Relaxed point defects in Y2W3O12 (R-3c)

Each is one defect in a periodic cell, named by the atoms that it adds and removes. Nearby atoms may have rearranged, and its site needn't be the most stable one. Unless it was free, the lattice is the bulk crystal's, which may come from another functional.

One interstitial Cu atom (CuO48W12Y8, charge +1), loosely relaxed in r2SCAN:
69
Lattice="-10.0053 0 0 -5.0026 -8.6648 0 -5.0026 -2.8883 17.2" pbc="T T T"
Y -5.027 -2.929 0.579
O -8.804 -7.116 0.791
O -11.77 -6.209 0.753
O -9.489 -4.087 0.775
O -3.822 -4.417 1.739
O -4.372 -1.143 1.742
O -6.915 -3.193 1.763
W -12.824 -5.837 2.136
W -8.657 -8.238 2.165
W -8.635 -3.402 2.175
O -13.876 -7.234 2.492
O -6.943 -8.471 2.605
O -9.387 -1.846 2.617
O -11.798 -5.476 3.549
O -8.793 -4.523 3.55
O -9.52 -7.564 3.571
Y -15.034 -8.686 3.723
O -13.159 -8.879 4.936
Y -10.02 -5.837 4.906
O -5.618 -6.971 5.072
O -10.868 -1.258 5.591
O -11.254 -7.148 6.247
O -8.174 -6.163 6.161
O -10.636 -4.058 6.169
W -12.219 -8.633 6.41
W -6.431 -6.295 6.494
O -6.139 -1.372 6.612
O -5.746 -4.684 6.832
W -11.287 -2.525 6.754
O -3.047 -2.658 6.871
O -13.332 -8.52 7.805
O -6.15 -7.381 7.891
Y -5.068 -2.822 7.853
O -10.592 -2.164 8.433
O -9.371 -9.812 9.235
O -6.872 -3.008 9.216
Y -14.955 -8.61 9.339
O -14.096 -4.176 9.37
Cu -10.868 -3.605 9.655
O -16.872 -8.915 10.436
O -14.045 -6.848 10.396
O -13.714 -9.942 10.631
W -8.628 -9.096 10.682
W -13.48 -5.183 10.674
O -11.645 -5.043 10.689
W -7.817 -2.814 10.701
O -9.017 -4.158 10.834
O -9.365 -7.503 11.008
O -8.911 -10.187 12.053
O -6.73 -2.811 12.097
Y -9.963 -5.732 12.228
O -14.145 -4.587 12.195
O -11.283 -7.042 13.473
O -8.208 -6.054 13.541
Y -4.972 -2.886 13.537
O -10.611 -4.05 13.555
O -10.771 -9.724 14.525
O -6.131 -4.389 14.709
O -13.114 -3.091 14.707
W -11.465 -8.123 14.894
W -7.206 -5.78 15.002
W -11.375 -3.341 15.006
O -13.18 -8.296 15.323
O -15.602 -10.45 15.373
O -16.247 -7.229 15.367
O -10.596 -7.426 16.274
O -8.271 -5.43 16.375
O -11.174 -4.446 16.378
Y -15.012 -8.672 16.584

One interstitial Cu atom (CuO48W12Y8, charge +3), loosely relaxed in r2SCAN:
69
Lattice="-10.0053 0 0 -5.0026 -8.6648 0 -5.0026 -2.8883 17.2" pbc="T T T"
Y -5.092 -2.937 0.588
O -8.83 -7.129 0.77
O -11.77 -6.215 0.76
O -9.538 -4.115 0.764
O -3.846 -4.433 1.718
O -4.391 -1.15 1.734
O -6.978 -3.2 1.758
W -12.828 -5.83 2.142
W -8.684 -8.239 2.159
W -8.701 -3.406 2.165
O -13.873 -7.222 2.545
O -6.974 -8.445 2.624
O -9.455 -1.851 2.596
O -11.795 -5.439 3.546
O -8.855 -4.521 3.549
O -9.561 -7.552 3.55
Y -15.061 -8.698 3.727
O -13.167 -8.942 4.918
Y -10.025 -5.85 4.928
O -5.624 -7.095 5.245
O -10.836 -1.325 5.611
O -11.299 -7.173 6.212
O -8.187 -6.201 6.204
O -10.607 -4.094 6.279
W -12.243 -8.664 6.39
W -6.469 -6.369 6.617
O -6.146 -1.385 6.62
W -11.191 -2.534 6.837
O -5.754 -4.766 6.943
O -2.938 -2.644 7.09
O -13.374 -8.532 7.786
Y -5.085 -2.851 7.831
O -6.267 -7.429 8.069
O -10.369 -2.117 8.476
O -9.426 -9.782 9.228
O -6.871 -2.945 9.248
Y -14.861 -8.543 9.356
O -14.156 -4.056 9.509
Cu -10.94 -2.987 10.121
O -16.756 -9.806 10.427
O -13.915 -6.782 10.386
O -13.592 -9.812 10.712
W -8.54 -9.321 10.679
O -9.258 -3.958 10.689
W -7.848 -2.759 10.703
W -13.542 -5.085 10.79
O -11.741 -4.663 10.902
O -8.863 -7.607 11.047
O -9.14 -10.316 11.995
O -6.858 -2.985 12.139
Y -9.902 -5.773 12.176
O -14.352 -4.654 12.285
O -11.252 -7.065 13.337
O -8.199 -6.015 13.507
O -10.51 -4.123 13.546
Y -5.074 -2.935 13.648
O -10.83 -9.711 14.515
O -13.074 -3.129 14.562
W -11.505 -8.09 14.811
O -6.169 -4.414 14.843
W -11.347 -3.377 14.946
W -7.252 -5.814 15.024
O -13.225 -8.238 15.226
O -15.597 -10.477 15.32
O -16.311 -7.28 15.36
O -10.665 -7.372 16.192
O -8.348 -5.504 16.376
O -11.2 -4.44 16.356
Y -15.016 -8.693 16.543

One interstitial Cu atom (CuO48W12Y8, atomic moments summing to 0.8 μB), loosely relaxed in r2SCAN:
69
Lattice="-10.0053 0 0 -5.0026 -8.6648 0 -5.0026 -2.8883 17.2" pbc="T T T"
Y -5.007 -2.912 0.617
O -9.461 -4.064 0.714
O -8.835 -7.105 0.789
O -11.763 -6.174 0.765
O -3.822 -4.399 1.774
O -6.892 -3.201 1.764
O -4.383 -1.12 1.786
W -8.627 -3.388 2.133
W -8.667 -8.202 2.184
W -12.816 -5.82 2.159
O -13.857 -7.222 2.485
O -9.362 -1.819 2.532
O -6.941 -8.413 2.568
O -8.819 -4.504 3.5
O -9.502 -7.501 3.586
O -11.8 -5.465 3.576
Y -15.047 -8.713 3.724
O -13.121 -8.907 4.891
O -5.56 -6.941 5.038
Y -10.018 -5.742 4.977
O -10.97 -1.273 5.329
O -8.131 -6.171 6.126
O -11.256 -7.144 6.23
O -10.419 -3.955 6.182
W -12.204 -8.644 6.379
W -6.388 -6.284 6.46
O -6.115 -1.365 6.628
W -11.273 -2.437 6.68
O -5.719 -4.668 6.796
O -3.064 -2.466 6.9
O -13.338 -8.538 7.755
Y -4.994 -2.828 7.846
O -6.115 -7.368 7.856
O -10.679 -2.185 8.467
O -6.836 -3.079 9.216
O -9.42 -9.857 9.345
Y -14.997 -8.731 9.252
O -14.07 -4.271 9.332
Cu -11.084 -3.618 9.635
O -16.897 -8.877 10.434
O -14.097 -6.942 10.387
O -13.725 -10.019 10.576
W -8.632 -9.109 10.743
W -13.537 -5.275 10.684
O -11.698 -5.096 10.736
W -7.782 -2.858 10.694
O -8.914 -4.234 10.917
O -9.401 -7.529 11.069
O -8.834 -10.188 12.142
O -6.686 -2.754 12.086
Y -9.997 -5.725 12.216
O -14.221 -4.63 12.19
O -11.289 -7.056 13.502
Y -4.965 -2.906 13.526
O -8.249 -6.036 13.583
O -10.652 -4.063 13.579
O -10.747 -9.728 14.553
O -6.142 -4.388 14.723
O -13.137 -3.115 14.762
W -11.454 -8.133 14.922
W -7.218 -5.775 15.02
W -11.391 -3.342 15.032
O -13.173 -8.318 15.337
O -15.622 -10.439 15.362
O -16.261 -7.235 15.355
O -10.595 -7.412 16.299
O -8.253 -5.425 16.417
O -11.155 -4.424 16.415
Y -15.021 -8.669 16.584

One interstitial Cu atom (CuO48W12Y8, charge +2, atomic moments summing to 0.9 μB), loosely relaxed in r2SCAN:
69
Lattice="-10.0053 0 0 -5.0026 -8.6648 0 -5.0026 -2.8883 17.2" pbc="T T T"
Y -5.04 -2.928 0.584
O -8.812 -7.124 0.8
O -11.782 -6.201 0.756
O -9.494 -4.092 0.788
O -3.825 -4.4 1.742
O -4.371 -1.154 1.738
O -6.922 -3.197 1.766
W -12.829 -5.818 2.14
W -8.66 -8.251 2.167
W -8.641 -3.404 2.185
O -13.886 -7.212 2.496
O -6.947 -8.477 2.611
O -9.388 -1.844 2.622
O -9.53 -7.592 3.579
O -11.803 -5.46 3.556
O -8.803 -4.521 3.566
Y -15.026 -8.673 3.688
O -13.159 -8.87 4.93
Y -10.024 -5.868 4.873
O -5.641 -6.995 5.101
O -10.813 -1.279 5.614
O -8.188 -6.147 6.178
O -10.637 -4.082 6.195
O -11.289 -7.129 6.264
W -12.24 -8.622 6.41
W -6.45 -6.299 6.51
O -6.146 -1.355 6.615
W -11.264 -2.541 6.748
O -3.02 -2.656 6.848
O -5.744 -4.696 6.869
O -13.375 -8.541 7.798
Y -5.057 -2.805 7.801
O -6.192 -7.389 7.916
O -10.607 -2.263 8.496
O -9.378 -9.808 9.208
O -6.842 -3.003 9.23
Y -14.969 -8.557 9.337
O -13.985 -4.118 9.363
Cu -10.734 -3.654 9.746
O -16.865 -8.999 10.428
O -14.056 -6.81 10.385
O -13.644 -9.898 10.607
W -8.635 -9.104 10.661
W -13.48 -5.159 10.684
O -11.624 -5.012 10.719
O -9.147 -4.098 10.719
W -7.818 -2.795 10.682
O -9.332 -7.49 10.984
O -8.973 -10.195 12.018
O -6.789 -2.898 12.099
O -14.177 -4.56 12.175
Y -9.941 -5.785 12.302
O -11.304 -7.039 13.466
O -8.168 -6.051 13.528
O -10.577 -4.031 13.51
Y -4.977 -2.87 13.581
O -10.795 -9.72 14.521
O -6.121 -4.375 14.73
O -13.091 -3.089 14.662
W -11.486 -8.12 14.901
W -7.187 -5.776 15.015
W -11.351 -3.337 14.974
O -13.195 -8.294 15.328
O -15.591 -10.448 15.357
O -16.227 -7.22 15.375
O -10.61 -7.426 16.27
O -11.153 -4.45 16.334
O -8.272 -5.443 16.369
Y -15.019 -8.678 16.608

One interstitial Cu atom (CuO96W24Y16, charge -1), relaxed in r2SCAN:
137
Lattice="-10.0053 -5.7766 8.6 0 11.5531 8.6 -10.0053 5.7766 -8.6" pbc="T T T"
Y -10.004 5.798 -4.932
O -11.2 4.429 -3.588
O -10.617 7.506 -3.581
O -8.264 5.491 -3.535
O -10.67 1.801 -2.46
O -6.187 7.211 -2.455
O -13.151 8.401 -2.468
W -11.4 8.247 -2.166
W -11.395 3.402 -2.15
W -7.216 5.803 -2.127
O -10.683 9.85 -1.861
O -13.129 3.242 -1.792
O -6.195 4.37 -1.818
O -10.566 4.173 -0.781
O -11.133 7.21 -0.754
O -8.227 6.143 -0.707
Y -14.997 2.868 -0.611
Y -5.01 2.904 -0.647
Y -9.972 11.576 -0.635
O -14.059 1.177 0.461
O -3.851 1.515 0.731
O -16.809 2.596 0.733
O -6.771 2.591 0.739
O -4.392 4.585 0.732
Y -10.036 5.818 0.673
O -8.821 10.216 0.748
O -9.397 13.275 0.746
O -14.535 4.586 0.773
O -11.743 11.242 0.753
O -4.322 -1.136 1.833
O -18.864 4.319 1.848
O -8.844 4.316 1.841
O -1.861 5.483 1.839
O -11.872 5.672 1.835
O -13.825 12.959 1.838
O -6.852 14.191 1.82
O -14.256 -1.115 1.946
O -9.298 7.571 1.859
Cu -12.168 2.895 2.027
W -3.603 0.464 2.143
W -13.578 0.565 2.079
W -17.836 2.896 2.15
W -7.814 2.896 2.149
W -13.594 5.21 2.16
W -3.603 5.312 2.151
W -8.582 9.168 2.164
W -12.787 11.545 2.161
W -8.589 14.006 2.153
O -11.842 0.145 2.388
O -18.863 1.467 2.433
O -14.283 6.871 2.418
O -1.859 0.29 2.451
O -8.828 1.465 2.454
O -4.318 6.913 2.465
O -6.837 8.993 2.476
O -13.792 10.113 2.472
O -9.316 15.599 2.472
O -14.471 1.273 3.458
Y -10.041 -0.029 3.61
O -4.39 1.201 3.557
O -16.839 3.198 3.587
O -6.782 3.208 3.565
O -3.85 4.257 3.561
Y -14.956 8.571 3.629
O -9.368 9.91 3.575
O -11.767 11.876 3.581
O -8.82 12.956 3.573
Y -4.982 8.679 3.653
O -14.026 4.498 3.751
Y -15.015 2.916 4.907
Y -5.015 2.876 4.94
O -11.141 -1.414 5.04
O -8.234 -0.357 4.994
O -10.608 1.627 5.04
O -6.154 7.301 5.021
O -3.216 8.347 5.027
O -13.195 8.371 5.042
O -15.582 10.321 5.007
O -5.601 10.35 5.049
Y -9.997 11.595 4.956
O -16.084 7.244 5.06
O -10.678 -4.057 6.145
O -6.206 1.409 6.104
O -13.148 2.557 6.098
O -5.671 4.651 6.121
O -11.141 10.098 6.143
O -1.173 10.091 6.134
O -18.126 11.21 6.107
O -8.135 11.273 6.148
O -15.684 4.619 6.267
W -7.217 -0.031 6.413
W -11.411 2.391 6.43
W -6.391 6.248 6.435
W -2.192 8.667 6.446
W -16.365 11.106 6.397
W -11.397 -2.456 6.452
W -16.354 6.249 6.513
W -12.166 8.674 6.456
W -6.392 11.087 6.461
O -15.712 12.746 6.614
O -6.184 -1.439 6.734
O -10.681 3.989 6.744
O -8.133 6.066 6.75
O -13.144 -2.618 6.764
O -18.111 6.133 6.814
O -11.147 7.243 6.76
O -1.164 7.249 6.761
O -5.666 12.682 6.772
O -8.264 0.28 7.823
O -5.596 6.978 7.848
O -10.613 -1.722 7.87
O -11.193 1.354 7.86
Y -9.999 5.743 7.938
O -15.564 7.029 7.901
O -13.187 8.986 7.875
O -3.227 8.983 7.857
O -6.153 10.037 7.876
O -16.075 10.124 7.856
Y -10.006 -0.01 9.219
Y -4.986 8.653 9.242
O -8.82 4.378 9.316
O -11.758 5.466 9.326
O -9.366 7.427 9.32
Y -14.951 8.78 9.281
O -9.319 1.741 10.42
O -13.805 7.216 10.43
O -6.835 8.331 10.424
W -8.586 3.332 10.737
W -12.787 5.794 10.741
W -8.58 8.162 10.735
O -9.293 9.759 11.045
O -6.848 3.146 11.067
O -13.813 4.37 11.061
O -9.39 4.072 12.142
O -11.751 6.102 12.153
O -8.818 7.114 12.152
Y -9.973 5.759 13.533
